Relaxed crystal structures

CaNi2Zn3 (P6/mmm), no spin, relaxed in r2SCAN:
{"group": "P6/mmm", "cell": {"a": 8.876, "c": 4.057}, "sites": [["Ca", "1a", 0, 0, 0], ["Ca", "2d", "1/3", "2/3", 0.5], ["Ni", "6l", 0.1815, 0.363, 0], ["Zn", "3f", 0.5, 0, 0], ["Zn", "6k", 0.2913, 0, 0.5]]}

ScNi2Zn3 (P6/mmm), relaxed in r2SCAN:
{"group": "P6/mmm", "cell": {"a": 8.558, "c": 4.056}, "sites": [["Sc", "1a", 0, 0, 0], ["Sc", "2d", "1/3", "2/3", 0.5], ["Ni", "6l", 0.1807, 0.3614, 0], ["Zn", "3f", 0.5, 0, 0], ["Zn", "6k", 0.2972, 0, 0.5]]}

ZrNi2Zn3 (P6/mmm), relaxed in r2SCAN:
{"group": "P6/mmm", "cell": {"a": 8.533, "c": 4.051}, "sites": [["Zr", "1a", 0, 0, 0], ["Zr", "2d", "1/3", "2/3", 0.5], ["Ni", "6l", 0.182, 0.364, 0], ["Zn", "3f", 0.5, 0, 0], ["Zn", "6k", 0.2974, 0, 0.5]]}

ScNi2BeZn2 (P6/mmm), relaxed in r2SCAN:
{"group": "P6/mmm", "cell": {"a": 8.198, "c": 4.035}, "sites": [["Sc", "1a", 0, 0, 0], ["Sc", "2d", "1/3", "2/3", 0.5], ["Ni", "6l", 0.1945, 0.389, 0], ["Be", "3f", 0.5, 0, 0], ["Zn", "6k", 0.3053, 0, 0.5]]}

ScNi3Zn2 (P6/mmm), relaxed in PBE:
{"group": "P6/mmm", "cell": {"a": 8.64, "c": 3.943}, "sites": [["Sc", "1a", 0, 0, 0], ["Sc", "2d", "1/3", "2/3", 0.5], ["Ni", "6l", 0.1814, 0.3628, 0], ["Ni", "3f", 0.5, 0, 0], ["Zn", "6k", 0.3135, 0, 0.5]]}

ScNi2Zn2Ge (P6/mmm), relaxed in PBE:
{"group": "P6/mmm", "cell": {"a": 8.641, "c": 4.12}, "sites": [["Sc", "1a", 0, 0, 0], ["Sc", "2d", "1/3", "2/3", 0.5], ["Ni", "6l", 0.185, 0.37, 0], ["Ge", "3f", 0.5, 0, 0], ["Zn", "6k", 0.2907, 0, 0.5]]}

ScNi2CuZn2 (P6/mmm), relaxed in r2SCAN:
{"group": "P6/mmm", "cell": {"a": 8.544, "c": 3.967}, "sites": [["Sc", "1a", 0, 0, 0], ["Sc", "2d", "1/3", "2/3", 0.5], ["Ni", "6l", 0.1808, 0.3616, 0], ["Cu", "3f", 0.5, 0, 0], ["Zn", "6k", 0.3051, 0, 0.5]]}

LuNi3Zn2 (P6/mmm), relaxed in r2SCAN:
{"group": "P6/mmm", "cell": {"a": 8.692, "c": 3.874}, "sites": [["Lu", "1a", 0, 0, 0], ["Lu", "2d", "1/3", "2/3", 0.5], ["Ni", "6l", 0.1829, 0.3658, 0], ["Ni", "3f", 0.5, 0, 0], ["Zn", "6k", 0.3106, 0, 0.5]]}

LuNi3Zn2 (P6/mmm), relaxed in r2SCAN:
{"group": "P6/mmm", "cell": {"a": 5.039, "c": 3.819}, "sites": [["Lu", "1a", 0, 0, 0], ["Zn", "2c", "1/3", "2/3", 0], ["Ni", "3g", 0.5, 0, 0.5]]}
